Relaxed surfaces of ScMoF6 (Fm-3m)

Miller indices refer to the conventional cell with roughly a = 8.1 Å. A slab's termination, or an adsorbate's site, needn't be the most stable one. Unless it was free, the lattice is the bulk crystal's, which may come from another functional.

A (100) slab (24 F, 4 Mo and 4 Sc atoms), relaxed in r2SCAN:
32
Lattice="5.7397 0 0 0 5.7397 0 0 0 31.1676" pbc="T T F"
F 0 0 7.444
Mo 0 0 9.346
F 1.475 1.475 9.38
F 4.265 1.475 9.38
F 1.475 4.265 9.38
F 4.265 4.265 9.38
Sc 2.87 2.87 9.616
F 0 0 11.5
F 2.87 2.87 11.554
Sc 0 0 13.485
F 1.426 1.426 13.564
F 4.314 1.426 13.564
Mo 2.87 2.87 13.619
F 1.426 4.314 13.564
F 4.314 4.314 13.564
F 0 0 15.522
F 2.87 2.87 15.646
Mo 0 0 17.549
F 1.444 1.444 17.604
F 4.296 1.444 17.604
F 1.444 4.296 17.604
F 4.296 4.296 17.604
Sc 2.87 2.87 17.683
F 0 0 19.614
F 2.87 2.87 19.667
Sc 0 0 21.551
F 1.395 1.395 21.787
F 4.345 1.395 21.787
Mo 2.87 2.87 21.821
F 1.395 4.345 21.787
F 4.345 4.345 21.787
F 2.87 2.87 23.723

A (100) slab (24 F, 4 Mo and 4 Sc atoms, net moment 1.9 μB), relaxed in r2SCAN with the first 16 atoms held:
32
Lattice="5.7397 0 0 0 5.7397 0 0 0 29.1217" pbc="T T F"
F 0 0 11.542
F 2.87 2.87 11.509
Sc 0 0 13.554
F 1.423 1.423 13.554
F 4.317 1.423 13.554
Mo 2.87 2.87 13.554
F 1.423 4.317 13.554
F 4.317 4.317 13.554
F 0 0 15.567
F 2.87 2.87 15.6
Mo 0 0 17.613
F 1.447 1.447 17.613
F 4.293 1.447 17.613
Sc 2.87 2.87 17.613
F 1.447 4.293 17.613
F 4.293 4.293 17.613
F 2.87 2.87 7.599
F 0 0 7.678
Sc 2.87 2.87 9.413
Mo 0 0 9.503
F 1.406 1.406 9.616
F 4.334 1.406 9.616
F 1.406 4.334 9.616
F 4.334 4.334 9.616
F 2.87 2.87 19.593
F 0 0 19.691
Sc 0 0 21.609
F 1.379 1.379 22
F 4.36 1.379 22
Mo 2.87 2.87 21.954
F 1.379 4.36 22
F 4.36 4.36 22
